Relaxed surfaces of YRh5 (P6/mmm)

Miller indices refer to the conventional cell with roughly a = 5.1 Å, c = 4.3 Å. A slab's termination, or an adsorbate's site, needn't be the most stable one. Unless it was free, the lattice is the bulk crystal's, which may come from another functional.

A (11-21) slab (20 Rh and 4 Y atoms), relaxed in RPBE with the first 12 atoms held:
24
Lattice="6.8239 0 0 0.7461 6.783 0 0 0 23.1749" pbc="T T F"
Rh 2.399 2.15 9.9
Y 0 0 11.025
Rh 3.412 0 11.025
Rh 4.798 2.261 11.025
Rh 0.373 3.391 11.025
Rh 2.772 4.522 11.025
Rh 5.171 4.633 12.15
Rh 4.798 0.223 13.275
Y 2.772 2.484 13.275
Rh 6.184 2.484 13.275
Rh 0.746 4.745 13.275
Rh 3.145 5.875 13.275
Rh 7.114 6.374 7.82
Rh 4.445 0.811 8.841
Rh 6.872 1.975 8.76
Rh 1.292 4.329 8.841
Rh 2.715 6.615 8.76
Y 4.976 4.459 9.077
Rh 0.313 0.28 14.542
Y 5.376 4.817 15.145
Rh 2.766 0.56 15.47
Rh 5.086 1.627 15.476
Rh 0.859 2.688 15.47
Rh 2.174 4.877 15.476

A (11-21) slab (20 Rh and 4 Y atoms), relaxed in RPBE with the first 12 atoms held:
24
Lattice="6.8239 0 0 0.7461 6.783 0 0 0 23.1749" pbc="T T F"
Rh 5.086 1.627 6.449
Rh 2.174 4.877 6.449
Rh 2.766 0.56 6.455
Rh 0.859 2.688 6.455
Y 5.376 4.817 6.78
Rh 0.313 0.28 7.383
Rh 4.798 0.223 8.65
Y 2.772 2.484 8.65
Rh 6.184 2.484 8.65
Rh 0.746 4.745 8.65
Rh 3.145 5.875 8.65
Rh 5.171 4.633 9.775
Y 0.091 0.081 10.799
Rh 3.425 0.113 10.819
Rh 0.486 3.392 10.819
Rh 4.946 2.285 11.053
Rh 2.812 4.667 11.053
Rh 2.543 2.279 12.167
Y 5.047 4.522 12.867
Rh 6.848 1.983 13.048
Rh 2.72 6.59 13.048
Rh 4.436 0.751 13.124
Rh 1.231 4.328 13.124
Rh 7.182 6.436 14.123

A (11-21) slab with CO added as an adsorbate (1 C, 1 O, 20 Rh and 4 Y atoms), relaxed in RPBE with the first 12 atoms held:
26
Lattice="6.8239 0 0 0.7461 6.783 0 0 0 23.1749" pbc="T T F"
Rh 7.114 6.374 6.57
Rh 6.872 1.975 7.51
Rh 2.715 6.615 7.51
Rh 4.445 0.811 7.591
Rh 1.292 4.329 7.591
Y 4.976 4.459 7.827
Rh 2.399 2.15 8.65
Y 0 0 9.775
Rh 3.412 0 9.775
Rh 4.798 2.261 9.775
Rh 0.373 3.391 9.775
Rh 2.772 4.522 9.775
Rh 5.206 4.659 10.904
Y 2.706 2.427 11.834
Rh 3.004 5.881 11.941
Rh 6.129 2.375 11.981
Rh 4.633 0.191 12.186
Rh 0.716 4.577 12.207
Rh 0.25 0.262 13.165
Y 5.221 4.639 13.996
Rh 2.753 0.537 14.097
Rh 0.933 2.603 14.158
Rh 5.092 1.617 14.278
Rh 2.209 5.04 14.414
C 0.74 4.128 15.33
O 6.609 4.536 16.006

A (11-21) slab with CO added as an adsorbate (1 C, 1 O, 20 Rh and 4 Y atoms), relaxed in RPBE with the first 12 atoms held:
26
Lattice="6.8239 0 0 0.7461 6.783 0 0 0 23.1749" pbc="T T F"
Rh 7.114 6.374 6.57
Rh 6.872 1.975 7.51
Rh 2.715 6.615 7.51
Rh 4.445 0.811 7.591
Rh 1.292 4.329 7.591
Y 4.976 4.459 7.827
Rh 2.399 2.15 8.65
Y 0 0 9.775
Rh 3.412 0 9.775
Rh 4.798 2.261 9.775
Rh 0.373 3.391 9.775
Rh 2.772 4.522 9.775
Rh 5.213 4.655 10.911
Y 2.681 2.404 11.854
Rh 3.008 5.887 11.936
Rh 6.131 2.367 11.969
Rh 4.637 0.195 12.184
Rh 0.737 4.56 12.225
Rh 0.245 0.265 13.2
Y 5.256 4.658 13.901
Rh 2.747 0.541 14.1
Rh 0.916 2.605 14.226
Rh 5.099 1.652 14.274
Rh 2.253 4.97 14.385
C 1.509 3.691 15.751
O 1.496 3.725 16.94

A (11-21) slab (20 Rh and 4 Y atoms), relaxed in RPBE with the first 12 atoms held:
24
Lattice="6.8239 0 0 0.7461 6.783 0 0 0 23.1749" pbc="T T F"
Rh 7.114 6.374 6.57
Rh 6.872 1.975 7.51
Rh 2.715 6.615 7.51
Rh 4.445 0.811 7.591
Rh 1.292 4.329 7.591
Y 4.976 4.459 7.827
Rh 2.399 2.15 8.65
Y 0 0 9.775
Rh 3.412 0 9.775
Rh 4.798 2.261 9.775
Rh 0.373 3.391 9.775
Rh 2.772 4.522 9.775
Rh 5.195 4.655 10.897
Y 2.667 2.387 11.865
Rh 6.164 2.349 11.961
Rh 3.009 5.871 11.959
Rh 4.646 0.198 12.191
Rh 0.706 4.594 12.195
Rh 0.272 0.244 13.265
Y 5.23 4.683 13.891
Rh 2.775 0.543 14.117
Rh 0.849 2.699 14.115
Rh 5.1 1.683 14.276
Rh 2.238 4.883 14.275

A (10-10) slab (15 Rh and 3 Y atoms), relaxed in r2SCAN with the first 6 atoms held:
18
Lattice="4.2902 0 0 0 5.1822 0 0 0 27.2677" pbc="T T F"
Rh 0 2.591 12.138
Rh 2.145 1.296 12.886
Rh 2.145 3.887 12.886
Rh 0 0 13.634
Rh 2.145 0 15.13
Y 0 2.591 15.13
Rh 0 0 7.962
Rh 2.145 1.255 8.501
Rh 2.145 3.927 8.501
Rh 0 2.591 8.876
Rh 2.145 2.591 10.63
Y 0 0 10.685
Rh 0 0 16.535
Rh 2.145 1.314 17.384
Rh 2.145 3.868 17.384
Rh 0 2.591 18.202
Y 0 0 19.246
Rh 2.145 2.591 19.646

A (11-21) slab (50 Rh and 10 Y atoms), relaxed in r2SCAN with the first 14 atoms held:
60
Lattice="6.7276 0 0 -1.4799 13.3735 0 0 0 26.3897" pbc="T T F"
Rh 4.362 2.118 12.086
Rh 3.622 8.805 12.086
Rh 2.366 0.894 13.195
Rh 0 2.008 13.195
Y 1.996 4.237 13.195
Rh 5.36 4.237 13.195
Rh 3.992 6.466 13.195
Rh 1.626 7.58 13.195
Rh -0.74 8.695 13.195
Y 1.256 10.924 13.195
Rh 4.62 10.924 13.195
Rh 3.252 13.153 13.195
Rh -0.37 6.355 14.304
Rh -1.11 13.042 14.304
Rh 6.359 0.317 7.875
Rh 1.984 0.215 8.824
Rh 0.5 2.416 8.81
Rh 3.728 5.892 8.784
Rh -0.178 9.024 8.783
Rh 5.25 11.33 8.805
Rh 2.902 12.597 8.809
Rh 6.01 4.788 8.895
Rh 1.17 6.894 8.891
Y 4.212 2.25 9.017
Y 3.489 8.913 9.076
Rh 1.762 4.497 9.752
Rh 0.967 11.134 9.758
Rh 2.047 2.099 10.848
Rh 3.378 11.115 10.847
Rh 4.126 4.435 10.857
Rh 1.287 8.796 10.864
Rh -0.236 3.372 11.033
Rh 2.659 6.591 11.019
Rh -1.017 10.002 11.022
Rh 1.871 13.239 11.038
Y -1.4 13.293 11.022
Y -0.652 6.615 11.107
Y 4.644 1.859 15.283
Rh 1.333 1.883 15.371
Rh 4.228 5.102 15.357
Rh 0.641 8.609 15.351
Y 3.912 8.555 15.368
Rh 3.529 11.846 15.368
Rh -0.134 4.039 15.532
Rh 1.945 6.375 15.542
Rh -0.866 10.733 15.542
Rh 1.225 13.052 15.525
Rh 2.23 3.977 16.638
Rh 1.545 10.713 16.632
Y -0.977 12.935 17.314
Y -0.22 6.224 17.373
Rh 2.821 1.58 17.499
Rh 4.71 3.686 17.495
Rh 0.264 2.582 17.606
Rh 3.491 6.058 17.579
Rh 2.007 8.259 17.566
Rh -0.39 9.25 17.581
Rh 3.989 10.517 17.584
Rh 2.69 12.823 17.607
Rh 4.361 8.157 18.514

A (20-21) slab (60 Rh and 12 Y atoms), relaxed in r2SCAN with the first 26 atoms held:
72
Lattice="10.0238 0 0 -2.6791 10.0121 0 0 0 27.2303" pbc="T T F"
Y 7.345 1.965 11.627
Y 6.005 6.971 11.627
Rh 2.333 0.624 12.29
Rh 0.993 5.63 12.29
Rh 4.169 2.457 12.621
Rh 3.499 4.96 12.621
Rh 8.511 4.96 12.621
Rh 2.829 7.463 12.621
Rh 2.16 9.966 12.621
Rh 7.172 9.966 12.621
Rh 6.005 4.289 12.952
Rh 4.666 9.295 12.952
Y 0.993 2.948 13.615
Y -0.346 7.954 13.615
Rh 6.005 1.607 14.278
Rh 4.666 6.613 14.278
Rh 3.499 0.936 14.609
Rh 8.511 0.936 14.609
Rh 7.841 3.439 14.609
Rh 2.16 5.942 14.609
Rh 7.172 5.942 14.609
Rh 6.502 8.445 14.609
Rh 0.993 0.266 14.941
Rh -0.346 5.272 14.941
Y 4.666 3.931 15.604
Y 3.326 8.937 15.604
Y 0.321 0.063 8.164
Rh 3.573 3.629 8.493
Rh 2.237 8.642 8.477
Rh 1.145 2.916 8.646
Rh 6.765 0.495 8.697
Rh 6.088 2.914 8.689
Rh 5.386 5.518 8.685
Rh -0.226 8.046 8.654
Rh 4.827 7.974 8.728
Rh 7.297 7.216 9.038
Rh 8.588 2.339 9.062
Y 3.906 1.038 9.796
Y 2.58 6.077 9.834
Rh 7.491 4.677 10.01
Rh 6.017 9.732 10.242
Rh 0.528 1.503 10.71
Rh -0.124 3.97 10.667
Rh 4.992 4.016 10.681
Rh -0.807 6.506 10.67
Rh -1.535 8.963 10.69
Rh 3.564 8.99 10.671
Rh 2.432 3.327 10.803
Rh 1.014 8.363 10.854
Rh -0.367 2.539 16.376
Rh -1.786 7.575 16.427
Rh 2.182 1.939 16.54
Rh 5.679 6.886 16.549
Rh 0.119 9.4 16.52
Rh 7.107 1.912 16.559
Rh 1.454 4.396 16.56
Rh 0.771 6.932 16.563
Rh 4.654 1.17 16.988
Rh 3.179 6.225 17.22
Y 8.09 4.825 17.397
Y 6.764 9.864 17.434
Rh 3.373 3.686 18.192
Rh 2.083 8.563 18.168
Rh 6.585 0.395 18.534
Rh 5.844 2.928 18.502
Rh 5.285 5.384 18.546
Rh 4.583 7.988 18.542
Rh 0.873 2.856 18.576
Rh -0.498 7.986 18.585
Rh 7.098 7.273 18.737
Rh 8.434 2.26 18.753
Y 3.005 0.827 19.066

A (10-11) slab (25 Rh and 5 Y atoms), relaxed in r2SCAN with the first 11 atoms held:
30
Lattice="5.1822 0 0 2.5911 6.2086 0 0 0 29.772" pbc="T T F"
Y 5.182 2.965 12.819
Rh 3.887 6.069 12.819
Rh 6.478 6.069 12.819
Rh 2.591 1.883 13.852
Rh 2.591 4.447 14.369
Rh 5.182 0.802 14.886
Rh 1.296 2.825 15.92
Rh 3.887 2.825 15.92
Y 5.182 5.929 15.92
Rh 2.591 4.848 16.953
Rh 5.182 1.203 17.47
Rh 5.182 1.921 7.915
Rh 5.182 4.922 8.326
Rh 2.591 1.218 8.471
Rh 3.875 3.161 9.717
Rh 6.489 3.161 9.717
Y 5.182 0.034 9.887
Rh 5.182 5.07 10.839
Rh 2.591 1.437 11.156
Rh 2.591 3.987 11.825
Rh 5.182 3.741 18.033
Y 2.591 2.6 18.939
Rh 3.884 5.779 19.011
Rh 6.48 5.779 19.011
Rh 5.182 1.602 20.093
Rh 5.182 4.216 20.62
Rh 2.591 0.629 21.058
Y 2.591 5.354 21.665
Rh 1.308 2.584 22.069
Rh 3.874 2.584 22.069

A (0001) slab (20 Rh and 4 Y atoms), relaxed in r2SCAN with the first 12 atoms held:
24
Lattice="5.1822 0 0 -2.5911 4.4879 0 0 0 30.3155" pbc="T T F"
Rh 2.591 0 11.94
Rh -1.296 2.244 11.94
Rh 1.296 2.244 11.94
Y 0 0 14.085
Rh 2.591 1.496 14.085
Rh 0 2.992 14.085
Rh 2.591 0 16.23
Rh -1.296 2.244 16.23
Rh 1.296 2.244 16.23
Y 0 0 18.375
Rh 2.591 1.496 18.375
Rh 0 2.992 18.375
Rh 2.591 0 7.715
Rh -1.296 2.244 7.715
Rh 1.296 2.244 7.715
Y 0 0 9.644
Rh 2.591 1.496 9.808
Rh 0 2.992 9.808
Rh 2.591 0 20.523
Rh -1.296 2.244 20.523
Rh 1.296 2.244 20.523
Y 0 0 22.163
Rh 2.591 1.496 22.704
Rh 0 2.992 22.704

A (30-31) slab (80 Rh and 16 Y atoms), relaxed in r2SCAN with the first 26 atoms held:
96
Lattice="5.1822 0 0 0 27.261 0 0 0 26.6004" pbc="T T F"
Rh 2.591 10.127 11.888
Rh 0 23.758 11.888
Rh 0 3.066 12.594
Rh 1.296 5.338 12.594
Rh 3.887 5.338 12.594
Rh 2.591 7.609 12.594
Y 0 12.153 12.594
Rh 2.591 16.696 12.594
Rh 1.296 18.968 12.594
Rh 3.887 18.968 12.594
Rh 0 21.24 12.594
Y 2.591 25.783 12.594
Rh 0 0.548 13.3
Rh 2.591 14.178 13.3
Y 2.591 2.573 14.006
Rh 0 7.117 14.006
Rh 1.296 9.389 14.006
Rh 3.887 9.389 14.006
Rh 2.591 11.66 14.006
Y 0 16.204 14.006
Rh 2.591 20.747 14.006
Rh 1.296 23.019 14.006
Rh 3.887 23.019 14.006
Rh 0 25.291 14.006
Rh 0 4.599 14.713
Rh 2.591 18.229 14.713
Rh 2.591 25.115 7.739
Rh 1.248 6.69 8.425
Rh 3.934 6.69 8.425
Rh 1.325 20.396 8.429
Rh 3.858 20.396 8.429
Rh 2.591 4.494 8.519
Rh 0 18.125 8.536
Rh 2.591 22.69 8.5
Rh 0 8.969 8.645
Y 0 27.204 8.694
Y 2.591 13.856 8.802
Rh 2.591 2.089 9.006
Rh 0 15.685 9.018
Rh 2.591 8.718 9.43
Rh 0 22.354 9.462
Rh 2.591 26.833 9.638
Rh 0 13.154 9.746
Rh 1.262 10.916 9.835
Rh 3.92 10.916 9.835
Rh 1.301 24.559 9.843
Rh 3.882 24.559 9.843
Y 0 4.304 9.912
Y 2.591 18.022 9.915
Rh 2.591 6.26 10.497
Rh 0 19.887 10.506
Rh 2.591 3.616 11.034
Rh 0 17.25 11.02
Rh 1.304 1.317 11.14
Rh 3.878 1.317 11.14
Y 0 8.144 11.212
Rh 2.591 12.662 11.229
Rh 1.272 14.958 11.201
Rh 3.91 14.958 11.201
Y 2.591 21.819 11.177
Rh 0 26.287 11.269
Rh 2.591 15.7 15.331
Rh 0 2.064 15.372
Y 2.591 6.582 15.388
Y 0 20.168 15.423
Rh 1.319 27.029 15.399
Rh 3.863 27.029 15.399
Rh 1.287 13.409 15.46
Rh 3.895 13.409 15.46
Rh 0 11.11 15.566
Rh 2.591 24.737 15.58
Rh 0 8.467 16.104
Rh 2.591 22.1 16.095
Y 2.591 10.423 16.689
Y 0 23.965 16.686
Rh 1.329 3.81 16.765
Rh 3.853 3.81 16.765
Rh 1.29 17.428 16.758
Rh 3.892 17.428 16.758
Rh 2.591 1.572 16.854
Rh 0 15.155 16.962
Rh 2.591 19.633 17.139
Rh 0 6.009 17.171
Rh 0 12.637 17.594
Rh 2.591 26.302 17.582
Y 0 0.87 17.798
Y 2.591 14.783 17.907
Rh 2.591 5.757 17.955
Rh 0 10.232 18.082
Rh 0 19.297 18.1
Rh 2.591 23.862 18.064
Rh 1.343 8.037 18.176
Rh 3.84 8.037 18.176
Rh 1.266 21.591 18.171
Rh 3.916 21.591 18.171
Rh 0 16.872 18.861

A (11-20) slab (50 Rh and 10 Y atoms), relaxed in r2SCAN with the first 16 atoms held:
60
Lattice="8.5803 0 0 0 8.9757 0 0 0 28.2554" pbc="T T F"
Rh 2.145 2.244 12.832
Rh 6.435 2.244 12.832
Rh 2.145 6.732 12.832
Rh 6.435 6.732 12.832
Rh 2.145 0 14.128
Rh 6.435 0 14.128
Rh 0 1.496 14.128
Rh 4.29 1.496 14.128
Y 0 4.488 14.128
Y 4.29 4.488 14.128
Rh 0 7.48 14.128
Rh 4.29 7.48 14.128
Rh 2.145 2.244 15.423
Rh 6.435 2.244 15.423
Rh 2.145 6.732 15.423
Rh 6.435 6.732 15.423
Rh 6.435 2.279 7.782
Rh 6.435 6.697 7.782
Rh 2.145 0 9.045
Rh 0.006 1.466 8.952
Rh 4.284 1.466 8.952
Rh 0.006 7.51 8.952
Rh 4.284 7.51 8.952
Rh 6.435 0 9.06
Y 4.536 4.488 9.17
Y 8.335 4.488 9.17
Rh 2.145 2.195 10.213
Rh 2.145 6.781 10.213
Rh 6.435 2.223 10.288
Rh 6.435 6.753 10.288
Rh 2.145 4.488 11.39
Y 4.328 0 11.522
Y 8.542 0 11.522
Rh 0.007 2.982 11.547
Rh 4.283 2.982 11.547
Rh 0.007 5.994 11.547
Rh 4.283 5.994 11.547
Rh 6.435 4.488 11.623
Rh 2.145 4.488 16.633
Y 0.038 0 16.734
Y 4.252 0 16.734
Rh 4.297 2.982 16.709
Rh 8.573 2.982 16.709
Rh 4.297 5.994 16.709
Rh 8.573 5.994 16.709
Rh 6.435 4.488 16.865
Rh 2.145 2.223 17.968
Rh 6.435 2.195 18.042
Rh 2.145 6.753 17.968
Rh 6.435 6.781 18.042
Y 0.246 4.488 19.085
Y 4.044 4.488 19.085
Rh 2.145 0 19.196
Rh 6.435 0 19.211
Rh 4.296 1.466 19.303
Rh 8.574 1.466 19.303
Rh 4.296 7.51 19.303
Rh 8.574 7.51 19.303
Rh 2.145 2.279 20.473
Rh 2.145 6.697 20.473

A (21-31) slab (35 Rh and 7 Y atoms), relaxed in r2SCAN with the first 14 atoms held:
42
Lattice="6.7276 0 0 -3.2518 9.4019 0 0 0 25.8162" pbc="T T F"
Rh 3.106 6.153 11.068
Rh 0.74 5.07 11.331
Rh -0.628 2.904 11.856
Y 2.736 2.904 11.856
Rh 1.11 7.605 11.856
Rh 4.732 0.738 12.382
Rh -0.886 9.057 12.645
Rh 3.476 7.974 12.908
Rh 0.37 1.107 13.434
Y -1.256 5.808 13.434
Rh 2.108 5.808 13.434
Rh 0.74 3.642 13.96
Rh 5.102 2.559 14.223
Rh 2.736 1.476 14.486
Rh 4.335 0.113 8.001
Rh -0.093 1.21 8.014
Rh -1.406 8.649 8.336
Rh 2.354 1.742 8.674
Rh 4.029 6.516 8.712
Y 0.955 6.678 9.014
Rh 2.866 4.192 9.248
Rh 4.776 2.322 9.442
Rh 0.496 3.217 9.537
Rh 3.439 0.137 10.32
Rh -1.584 4.765 10.289
Y 0.006 0.074 10.425
Rh -1.258 7.341 10.668
Rh -1.812 8.717 15.035
Y 1.382 8.679 15.033
Rh 3.132 4.019 15.05
Rh 3.43 6.628 15.435
Rh 1.102 5.468 15.8
Rh -1.186 4.258 16.15
Y 0.647 2.027 16.44
Rh 4.077 2.122 16.581
Rh -0.976 6.829 16.612
Rh -0.547 9.347 17.234
Rh 3.76 8.414 17.26
Y 3.368 5.129 17.712
Rh 1.363 7.329 17.671
Rh 5.119 0.395 17.972
Rh 0.202 5.114 18.148

A (11-22) slab (70 Rh and 14 Y atoms), relaxed in r2SCAN with the first 32 atoms held:
84
Lattice="8.9757 0 0 0 13.4551 0 0 0 26.8663" pbc="T T F"
Rh 0 0.628 11.781
Y 0 3.992 11.781
Rh 2.992 3.992 11.781
Rh 5.984 3.992 11.781
Rh 0 7.356 11.781
Y 0 10.719 11.781
Rh 2.992 10.719 11.781
Rh 5.984 10.719 11.781
Rh 2.244 1.626 12.607
Rh 6.732 1.626 12.607
Rh 2.244 8.353 12.607
Rh 6.732 8.353 12.607
Rh 4.488 2.624 13.433
Rh 1.496 5.988 13.433
Y 4.488 5.988 13.433
Rh 7.48 5.988 13.433
Rh 4.488 9.351 13.433
Rh 1.496 12.715 13.433
Y 4.488 12.715 13.433
Rh 7.48 12.715 13.433
Rh 2.244 3.622 14.259
Rh 6.732 3.622 14.259
Rh 2.244 10.349 14.259
Rh 6.732 10.349 14.259
Y 0 1.256 15.085
Rh 2.992 1.256 15.085
Rh 5.984 1.256 15.085
Rh 0 4.62 15.085
Y 0 7.983 15.085
Rh 2.992 7.983 15.085
Rh 5.984 7.983 15.085
Rh 0 11.347 15.085
Rh 2.305 2.286 7.813
Rh 6.671 2.286 7.813
Rh 0 3.224 8.447
Rh 3.119 0.071 8.542
Rh 5.857 0.071 8.542
Rh 3.064 6.87 8.643
Rh 5.912 6.87 8.643
Rh 0 10.165 8.67
Y 0 13.352 8.846
Y 0 6.277 8.91
Rh 2.246 4.369 9.258
Rh 6.73 4.369 9.258
Rh 2.142 11.131 9.363
Rh 6.834 11.131 9.363
Rh 1.565 8.615 9.918
Rh 7.411 8.615 9.918
Rh 4.488 11.922 10.028
Y 4.488 1.96 10.232
Rh 1.471 2.055 10.178
Rh 7.505 2.055 10.178
Rh 4.488 5.374 10.153
Y 4.488 8.649 10.409
Rh 2.237 6.335 10.987
Rh 6.739 6.335 10.987
Rh 2.26 13.105 10.954
Rh 6.716 13.105 10.954
Rh 2.237 5.641 15.879
Rh 6.739 5.641 15.879
Rh 2.26 12.325 15.912
Rh 6.716 12.325 15.912
Y 4.488 3.326 16.457
Y 4.488 10.015 16.635
Rh 4.488 6.602 16.713
Rh 1.471 9.92 16.688
Rh 7.505 9.92 16.688
Rh 4.488 0.053 16.838
Rh 1.565 3.361 16.949
Rh 7.411 3.361 16.949
Rh 2.142 0.844 17.504
Rh 6.834 0.844 17.504
Rh 2.246 7.606 17.609
Rh 6.73 7.606 17.609
Y 0 5.699 17.956
Y 0 12.078 18.02
Rh 0 1.811 18.196
Rh 3.064 5.105 18.223
Rh 5.912 5.105 18.223
Rh 3.119 11.904 18.324
Rh 5.857 11.904 18.324
Rh 0 8.752 18.419
Rh 2.305 9.689 19.053
Rh 6.671 9.689 19.053

A (21-30) slab (70 Rh and 14 Y atoms), relaxed in r2SCAN with the first 32 atoms held:
84
Lattice="8.5803 0 0 0 13.7107 0 0 0 27.1738" pbc="T T F"
Rh 0 6.855 11.608
Rh 4.29 6.855 11.608
Rh 2.145 5.386 11.891
Rh 6.435 5.386 11.891
Rh 2.145 12.242 11.891
Rh 6.435 12.242 11.891
Rh 0 3.917 12.173
Rh 4.29 3.917 12.173
Y 0 0.979 12.739
Y 4.29 0.979 12.739
Rh 2.145 7.835 12.739
Rh 6.435 7.835 12.739
Rh 0 11.752 13.304
Rh 4.29 11.752 13.304
Rh 2.145 3.428 13.587
Rh 6.435 3.428 13.587
Rh 2.145 10.283 13.587
Rh 6.435 10.283 13.587
Rh 0 8.814 13.87
Rh 4.29 8.814 13.87
Y 0 5.876 14.435
Y 4.29 5.876 14.435
Rh 2.145 12.731 14.435
Rh 6.435 12.731 14.435
Rh 0 2.938 15
Rh 4.29 2.938 15
Rh 2.145 1.469 15.283
Rh 6.435 1.469 15.283
Rh 2.145 8.324 15.283
Rh 6.435 8.324 15.283
Rh 0 0 15.566
Rh 4.29 0 15.566
Rh 2.16 6.829 7.788
Y 8.518 13.51 8.134
Rh 8.577 10.534 8.214
Rh 6.38 2.441 8.509
Rh 2.198 2.578 8.527
Rh 2.169 9.307 8.634
Rh 4.287 10.753 8.563
Rh 6.427 9.254 8.654
Rh 4.301 7.84 8.753
Rh 8.568 7.802 8.765
Rh 6.555 11.636 9.425
Rh 2.028 11.691 9.384
Y 0.175 4.945 9.488
Y 4.13 4.903 9.512
Rh 8.576 2.084 9.807
Rh 4.29 1.834 9.854
Rh 2.083 0.539 10.162
Rh 6.491 0.511 10.201
Rh 6.424 7.323 10.169
Rh 2.151 7.373 10.23
Rh 4.286 12.788 10.173
Rh 0.006 12.717 10.651
Rh 2.163 2.945 11.029
Rh 6.409 2.984 10.968
Y 0.041 9.752 11.013
Y 4.273 9.773 11.095
Rh 6.453 3.91 16.145
Y 8.563 10.793 16.079
Rh 2.119 3.871 16.206
Y 4.331 10.814 16.161
Rh 4.296 7.849 16.523
Rh 6.442 13.193 16.944
Rh 2.2 6.344 16.973
Rh 6.373 6.316 17.012
Rh 8.576 7.778 17.001
Rh 2.134 13.243 17.004
Rh -0.001 5.021 17.32
Rh 4.286 4.772 17.367
Y 4.465 1.91 17.686
Y 8.42 1.952 17.661
Rh 2.265 8.93 17.749
Rh 6.318 8.875 17.79
Rh 0.01 12.726 18.421
Rh 4.278 12.764 18.409
Rh 2.137 11.312 18.52
Rh 6.459 11.259 18.54
Rh 6.488 4.277 18.646
Rh 8.578 9.813 18.611
Rh 2.09 4.415 18.665
Y 4.227 7.056 19.04
Rh 4.287 10.032 18.96
Rh 6.45 0.026 19.385

A (10-12) slab (60 Rh and 12 Y atoms), relaxed in r2SCAN with the first 28 atoms held:
72
Lattice="9.9483 0 0 0 10.3643 0 0 0 26.9122" pbc="T T F"
Y 1.85 0 11.521
Rh 6.824 0 11.521
Y 1.85 5.182 11.521
Rh 6.824 5.182 11.521
Rh 0.5 2.591 12.166
Rh 0.5 7.773 12.166
Rh 4.8 1.296 12.488
Rh 4.8 3.887 12.488
Rh 4.8 6.478 12.488
Rh 4.8 9.069 12.488
Rh 9.099 0 12.811
Rh 9.099 5.182 12.811
Rh 2.775 2.591 13.456
Y 7.749 2.591 13.456
Rh 2.775 7.773 13.456
Y 7.749 7.773 13.456
Rh 6.4 0 14.101
Rh 6.4 5.182 14.101
Rh 0.751 1.296 14.424
Rh 0.751 3.887 14.424
Rh 0.751 6.478 14.424
Rh 0.751 9.069 14.424
Rh 5.05 2.591 14.746
Rh 5.05 7.773 14.746
Y 3.7 0 15.391
Rh 8.674 0 15.391
Y 3.7 5.182 15.391
Rh 8.674 5.182 15.391
Rh 5.154 0 7.923
Y 0.438 0 8.27
Rh 8.346 2.487 8.411
Rh 8.346 7.878 8.411
Rh 3.083 1.343 8.629
Rh 3.083 9.021 8.629
Rh 7.487 0 8.731
Rh 2.907 3.934 8.749
Rh 2.907 6.43 8.749
Rh 7.253 5.182 8.971
Rh 0.914 2.585 9.537
Rh 0.914 7.779 9.537
Y 5.952 2.511 9.876
Y 5.952 7.853 9.876
Rh 4.715 5.182 10.063
Rh 4.468 0 10.318
Rh 8.835 3.877 10.537
Rh 8.835 6.488 10.537
Rh 8.866 1.289 10.597
Rh 8.866 9.075 10.597
Rh 3.164 2.586 10.885
Rh 3.164 7.779 10.885
Rh 2.386 2.586 16.028
Rh 2.386 7.779 16.028
Rh 6.633 1.289 16.315
Rh 6.633 9.075 16.315
Rh 6.664 3.877 16.375
Rh 6.664 6.488 16.375
Rh 1.083 0 16.594
Rh 0.835 5.182 16.85
Y 9.547 2.511 17.036
Y 9.547 7.853 17.036
Rh 4.636 2.585 17.375
Rh 4.636 7.779 17.375
Rh 8.246 5.182 17.941
Rh 8.011 0 18.181
Rh 2.643 3.934 18.164
Rh 2.643 6.43 18.164
Rh 2.467 1.343 18.283
Rh 2.467 9.021 18.283
Rh 7.152 2.487 18.501
Rh 7.152 7.878 18.501
Y 5.112 0 18.642
Rh 0.397 0 18.989
